Relaxed point defects in LaPd3Be2 (P6/mmm)

Each is one defect in a periodic cell, named by the atoms that it adds and removes. Nearby atoms may have rearranged, and its site needn't be the most stable one. Unless it was free, the lattice is the bulk crystal's, which may come from another functional.

One Pd vacancy (Be18La9Pd26), relaxed in r2SCAN:
53
Lattice="0 9.5738 0 8.2912 -4.7869 0 0 0 -10.6337" pbc="T T T"
Be 2.764 -1.585 -10.616
La 0 0 -10.628
La 5.528 0 -10.628
Be 2.764 1.585 -10.616
Pd 4.132 -2.351 -8.861
Pd 6.909 -2.393 -8.861
Pd 8.276 0 -8.861
Pd 1.396 2.351 -8.861
Pd 4.132 2.351 -8.861
Pd 6.909 2.393 -8.861
Pd 5.543 4.787 -8.861
Pd 1.396 7.223 -8.861
Be 5.539 -3.176 -7.089
Be 2.764 -1.585 -7.107
Be 8.279 -1.611 -7.089
La 0 0 -7.095
La 5.528 0 -7.095
Be 2.764 1.585 -7.107
Be 8.279 1.611 -7.089
Be 5.539 3.176 -7.089
La 2.764 4.787 -7.087
Pd 4.147 -2.389 -5.337
Pd 6.909 -2.393 -5.29
Pd 2.764 0 -5.313
Pd 1.381 2.389 -5.337
Pd 4.147 2.389 -5.337
Pd 6.909 2.393 -5.29
Pd 0.004 4.787 -5.345
Pd 5.523 4.787 -5.345
Pd 1.381 7.185 -5.337
La 5.54 0 -3.545
Be 2.764 1.615 -3.545
Be 0.027 3.206 -3.545
Be 5.5 3.206 -3.545
La 2.764 4.787 -3.545
La 8.279 4.787 -3.545
Be 0.027 6.368 -3.545
Be 5.5 6.368 -3.545
Be 2.764 7.959 -3.545
Pd 4.147 -2.389 -1.752
Pd 6.909 -2.393 -1.799
Pd 2.764 0 -1.776
Pd 1.381 2.389 -1.752
Pd 4.147 2.389 -1.752
Pd 6.909 2.393 -1.799
Pd 1.381 7.185 -1.752
Pd 0.004 4.787 -1.745
Pd 5.523 4.787 -1.745
Be 5.539 -3.176 0
Be 8.279 -1.611 0
Be 8.279 1.611 0
Be 5.539 3.176 0
La 2.764 4.787 -0.002
